Relaxed surfaces of MgAlIrS4 (Imma)

Miller indices refer to the conventional cell with roughly a = 7.3 Å, b = 7.1 Å, c = 10.1 Å. A slab's termination, or an adsorbate's site, needn't be the most stable one. Unless it was free, the lattice is the bulk crystal's, which may come from another functional.

A (110) slab (12 Al, 12 Ir, 12 Mg and 48 S atoms), relaxed in r2SCAN with the first 30 atoms held:
84
Lattice="7.1651 0 0 -0.1004 14.3298 0 0 0 29.5671" pbc="T T F"
Mg 5.475 7.076 12.242
Mg 5.425 14.241 12.242
S 0.324 3.422 13.352
S 3.512 3.429 13.388
S 0.273 10.586 13.352
S 3.462 10.594 13.388
Ir 1.923 1.648 13.513
Al 1.898 5.23 13.513
Ir 1.873 8.813 13.513
Al 1.848 12.395 13.513
S 0.285 7.031 13.637
S 0.234 14.196 13.637
S 3.473 7.039 13.674
S 3.423 14.204 13.674
Mg 5.487 3.384 14.784
Mg 5.436 10.549 14.784
S 1.99 1.396 15.893
S 1.955 5.372 15.93
S 1.94 8.561 15.893
S 1.905 12.537 15.93
Al 0.143 6.973 16.054
Ir 3.725 6.973 16.054
Al 0.092 14.138 16.054
Ir 3.675 14.138 16.054
S 5.545 1.41 16.179
S 5.51 5.386 16.215
S 5.495 8.574 16.179
S 5.46 12.551 16.215
Mg 2.014 3.398 17.325
Mg 1.964 10.563 17.325
S 0.233 13.786 7.966
S 6.939 7.014 8.172
S 3.807 7.094 8.236
Mg 1.665 11.842 8.202
S 4.085 14.326 8.253
S 3.798 10.771 8.5
Ir 5.517 12.444 8.539
S 6.939 3.492 8.559
S 3.63 3.625 8.552
Ir 5.341 5.304 8.566
S 6.88 10.517 8.574
Al 5.185 1.994 8.731
Al 5.41 8.604 8.705
Mg 2.032 0.144 9.544
Mg 1.764 7.052 9.54
S 5.435 5.047 10.794
S 5.433 12.195 10.781
Al 3.549 3.553 10.93
Al 3.557 10.653 10.931
S 5.451 1.924 10.991
Ir 0.026 3.511 10.991
S 5.409 9.075 10.96
Ir 0.013 10.635 10.981
S 1.796 12.304 11.002
S 1.788 5.147 11.098
S 1.809 9.04 11.12
S 1.83 1.928 11.154
S 3.968 6.886 18.445
S 3.97 14.075 18.411
S 0.046 6.903 18.494
Al 5.597 1.541 18.598
S 4.022 3.352 18.575
Ir 5.623 5.137 18.571
S 3.972 10.544 18.596
Ir 5.569 12.292 18.583
S 0.006 14.078 18.588
Al 5.55 8.658 18.693
S -0.011 3.354 18.791
S -0.063 10.522 18.764
Mg 2.159 13.93 19.977
Mg 1.984 6.763 20.059
Al 3.994 3.672 20.824
Al 3.702 10.362 20.878
Ir 0.208 3.205 21.032
S 5.795 5.036 21.004
Ir 0.254 10.461 20.987
S 5.654 12.076 21.005
S 5.432 1.81 21.078
S 5.589 8.933 21.058
S 1.983 8.874 21.245
S 2.056 4.646 21.387
S 2.059 11.967 21.396
Mg 6.758 14.203 21.384
S 1.616 1.352 21.53

A (121) slab (16 Al, 16 Ir, 16 Mg and 64 S atoms), relaxed in r2SCAN:
112
Lattice="12.4514 0 0 3.9255 13.782 0 0 0 26.4835" pbc="T T F"
S 12.273 1.307 7.662
S 1.606 4.623 7.671
S 8.885 8.493 7.707
S 3.944 11.377 7.723
S 2.962 8.468 7.849
Ir 4.97 9.387 7.788
S 7.316 1.492 7.95
S 10.323 11.858 8.045
S 8.199 4.995 8.154
Mg 9.771 0.916 8.303
Mg 10.975 7.809 8.633
Ir 5.491 0.201 8.726
Al 12.586 3.378 8.743
Ir 7.256 7.099 8.757
Al 8.543 10.576 8.759
Al 6.502 3.482 8.896
Mg 2.914 6.15 8.925
Al 14.619 10.437 8.914
Mg 4.986 13.408 8.858
S 4.503 2.313 9.081
S 7.432 12.68 9.275
S 5.386 5.728 9.403
S 6.424 9.181 9.397
S 13.432 12.469 9.454
S 11.303 5.681 9.589
S 12.523 9.446 9.582
S 10.445 2.763 9.725
Ir 11.382 11.454 10.187
Ir 9.294 4.69 10.35
S 10.187 13.392 10.745
S 8.044 6.621 10.859
S 9.36 10.387 10.9
S 13.33 3.299 10.964
S 7.326 3.543 11.044
S 15.307 10.194 11.078
Mg 3.246 2.621 11.152
S 1.928 6.761 11.205
S 3.961 13.72 11.16
Mg 5.121 9.508 11.458
Al 6.098 5.475 11.722
Al 12.449 5.486 11.688
Al 8.181 12.423 11.659
Al 14.468 12.412 11.688
Ir 11.477 2.062 11.76
Ir 13.431 8.893 11.758
Mg 7.397 1.38 12.049
Mg 9.321 8.314 12.152
S 12.541 11.064 12.249
S 10.548 4.2 12.325
S 3.231 0.601 12.544
S 9.656 0.679 12.498
S 4.22 4.382 12.627
S 5.082 7.43 12.63
S 11.587 7.593 12.552
S 6.288 11.315 12.599
Ir 5.126 13.308 13.207
Ir 3.063 6.362 13.276
S 12.494 1.505 13.856
S 13.483 5.286 13.94
S 14.351 8.354 13.884
S 9.053 12.076 13.932
S 15.558 12.239 13.854
S 7.059 5.208 13.985
S 6.166 1.687 14.158
S 8.099 8.605 14.235
Mg 11.319 11.355 14.331
Mg 9.317 4.507 14.434
Ir 5.237 3.825 14.724
Ir 7.209 10.776 14.725
Al 4.266 0.401 14.796
Al 10.616 0.413 14.761
Al 12.459 7.246 14.825
Al 6.172 7.257 14.795
Mg 3.067 10.161 15.025
Mg 1.017 3.266 15.332
S 4.228 5.949 15.323
S 6.26 12.908 15.278
S 9.388 2.344 15.439
S 5.333 9.475 15.406
S 3.384 2.588 15.519
S 11.28 9.283 15.584
S 12.595 13.048 15.624
S 10.453 6.277 15.739
Ir 7.421 1.197 16.134
Ir 9.258 8.216 16.297
S 6.27 3.124 16.758
S 5.412 0.206 16.894
S 8.117 10.223 16.902
S 7.208 7.2 17.03
S 11.328 0.159 17.081
S 14.216 10.488 17.086
S 13.207 6.989 17.209
S 12.211 3.574 17.402
Al 10.212 2.405 17.588
Mg 3.203 6.261 17.626
Al 6.021 9.232 17.569
Mg 5.275 13.519 17.559
Al 4.129 2.509 17.74
Al 12.097 9.093 17.724
Ir 13.384 12.57 17.726
Ir 11.223 5.686 17.757
Mg 9.664 11.86 17.85
Mg 6.943 4.971 18.181
S 8.515 0.892 18.329
S 10.316 7.811 18.438
S 9.398 4.395 18.533
S 5.227 11.201 18.635
Ir 3.219 10.282 18.695
S 2.657 1.264 18.812
S 4.442 4.58 18.822
S 4.244 8.293 18.76
S 11.755 11.176 18.776

A (110) slab (6 Al, 6 Ir, 6 Mg and 24 S atoms), relaxed in r2SCAN with the first 14 atoms held:
42
Lattice="7.1651 0 0 0.0502 7.1649 0 0 0 28.4578" pbc="T T F"
S 5.783 2 12.242
S 1.806 1.993 12.279
Al 0.193 0.191 12.404
Ir 0.218 3.774 12.404
S 5.794 5.555 12.528
S 1.818 5.548 12.565
Mg 3.781 2.038 13.674
S 0.25 0.049 14.82
S 0.285 4.026 14.784
Ir 2.07 5.613 14.945
Al 5.652 5.613 14.945
S 3.805 0.035 15.106
S 3.84 4.012 15.069
Mg 0.309 2.023 16.215
S 5.244 5.413 7.082
S 2.208 5.447 7.218
S 2.153 1.849 7.386
Ir 3.723 0.026 7.525
S 5.305 1.827 7.502
Al 3.71 3.688 7.568
Mg 0.104 5.532 8.385
S 3.74 0.392 9.726
Al 1.871 1.946 9.716
Ir 5.507 1.919 9.883
S 3.752 3.502 9.88
S 0.122 0.297 9.973
S 0.127 3.546 10.022
Mg 3.826 5.533 11.099
S 2.379 5.672 17.312
Ir 3.881 0.297 17.519
Al 3.88 3.846 17.462
S 2.272 2.04 17.556
S 5.553 5.695 17.581
S 5.433 2.077 17.651
Mg 0.593 5.813 18.847
Al 1.852 2.156 19.816
S 3.882 0.539 19.943
Ir 5.618 2.136 19.984
S 3.779 3.626 20.029
Mg 5.12 5.585 20.093
S 0.182 3.795 20.248
S 0.229 0.587 20.348

A (001) slab (6 Al, 6 Ir, 6 Mg and 24 S atoms), relaxed in r2SCAN with the first 14 atoms held:
42
Lattice="7.0934 0 0 0 7.2856 0 0 0 28.2916" pbc="T T F"
S 3.772 3.643 12.209
S 6.868 3.643 12.209
Ir 5.32 1.821 12.34
Ir 5.32 5.464 12.34
S 3.772 0 12.472
S 6.868 0 12.472
Mg 1.773 3.643 13.646
S 5.32 1.643 14.723
S 5.32 5.643 14.723
Al 0 0 14.865
Al 3.547 0 14.865
S 1.773 1.643 15.006
S 1.773 5.643 15.006
Mg 5.32 3.643 16.083
S 0.308 0 7.241
S 3.233 0 7.235
S 0.225 3.643 7.44
S 3.317 3.643 7.44
Ir 1.771 1.823 7.497
Ir 1.771 5.463 7.497
Mg 5.315 0 8.439
S 1.772 2.048 9.743
Al 3.601 3.643 9.743
Al 7.036 3.643 9.743
S 1.772 5.237 9.743
S 5.319 1.968 9.974
S 5.319 5.318 9.974
Mg 1.774 0 10.966
S 3.297 0 17.271
S 0.186 0 17.367
Ir 1.789 1.843 17.406
S 0.245 3.643 17.428
S 3.337 3.643 17.428
Ir 1.789 5.442 17.406
Mg 5.13 0 18.772
Al 0.037 3.643 19.677
Al 3.843 3.643 19.669
Mg 0.814 0 19.788
S 1.894 2.087 19.881
S 1.894 5.199 19.881
S 5.487 2.019 20.173
S 5.487 5.266 20.173

A (001) slab (6 Al, 6 Ir, 6 Mg and 24 S atoms), relaxed in r2SCAN with the first 14 atoms held:
42
Lattice="7.0934 0 0 0 7.2856 0 0 0 28.2916" pbc="T T F"
S 3.772 3.643 12.209
S 6.868 3.643 12.209
Ir 5.32 1.821 12.34
Ir 5.32 5.464 12.34
S 3.772 0 12.472
S 6.868 0 12.472
Mg 1.773 3.643 13.646
S 5.32 1.643 14.723
S 5.32 5.643 14.723
Al 0 0 14.865
Al 3.547 0 14.865
S 1.773 1.643 15.006
S 1.773 5.643 15.006
Mg 5.32 3.643 16.083
S 0.311 0 7.236
S 3.237 0 7.234
S 0.229 3.643 7.441
S 3.319 3.643 7.44
Ir 1.774 1.823 7.497
Ir 1.774 5.462 7.497
Mg 5.32 0 8.442
S 1.773 2.047 9.743
Al 3.603 3.643 9.748
Al 7.037 3.643 9.749
S 1.773 5.238 9.743
S 5.32 1.968 9.973
S 5.32 5.318 9.973
Mg 1.774 0 10.972
S 3.304 0 17.265
S 0.189 0 17.368
Ir 1.789 1.83 17.406
S 0.252 3.643 17.426
S 3.331 3.643 17.429
Ir 1.789 5.455 17.406
Mg 5.122 0 18.784
Al 0.048 3.643 19.68
Al 3.835 3.643 19.681
Mg 0.749 0 19.851
S 1.893 2.071 19.874
S 1.893 5.215 19.874
S 5.494 2.017 20.174
S 5.494 5.269 20.174

A (013) slab (8 Al, 8 Ir, 8 Mg and 32 S atoms), relaxed in r2SCAN with the first 22 atoms held:
56
Lattice="7.2856 0 0 -3.6428 11.7772 0 0 0 26.4834" pbc="T T F"
Ir 1.821 2.6 11.089
Ir 5.464 2.6 11.089
Al 0 8.489 11.089
Mg 3.643 6.364 11.429
S 0 4.055 11.634
S 3.643 3.942 11.871
S -1.643 10.03 11.976
S 1.643 10.03 11.976
Al 0 11.693 12.609
S 2 1.578 13.242
S 5.286 1.578 13.242
S 0 7.666 13.347
S 3.643 7.553 13.584
Mg 0 5.244 13.789
Al 3.643 3.12 14.129
Ir -1.821 9.008 14.129
Ir 1.821 9.008 14.129
Mg 0 0.995 14.47
S 0 10.464 14.674
S 3.643 10.351 14.912
S 2 4.662 15.017
S 5.286 4.662 15.017
S 1.383 0.823 6.93
S 3.634 6.747 7.2
S 0.011 6.501 7.497
Mg 3.821 4.545 7.98
Ir -1.825 7.903 8.141
Ir 1.831 7.924 8.145
Al 0.403 2.071 8.381
S 3.658 9.417 8.485
Mg -0.808 11.607 8.506
S 5.772 3.448 8.827
S -0.02 9.3 8.835
S 1.788 3.76 8.993
Al 0.032 5.305 9.516
S -1.642 6.901 10.167
S 1.636 6.975 10.201
S -0.014 1.175 10.435
S 3.626 1.126 10.511
Mg 3.619 10.429 10.674
Al 3.689 6.29 15.747
S 3.612 2.26 16.343
S 2.035 7.959 16.285
S -2.011 8.054 16.342
S -0.002 2.194 16.546
Mg -0.235 11.629 17.001
Ir 1.817 3.685 17.053
Al 3.558 9.722 17.106
Ir 5.452 3.579 17.181
Mg 0.002 7.036 17.171
S 3.619 5.042 17.756
S 0.026 4.841 18.004
S 1.778 10.774 18.085
Al 6.768 0.799 18.32
S -2.307 11.114 18.276
S 5.524 2.378 19.24
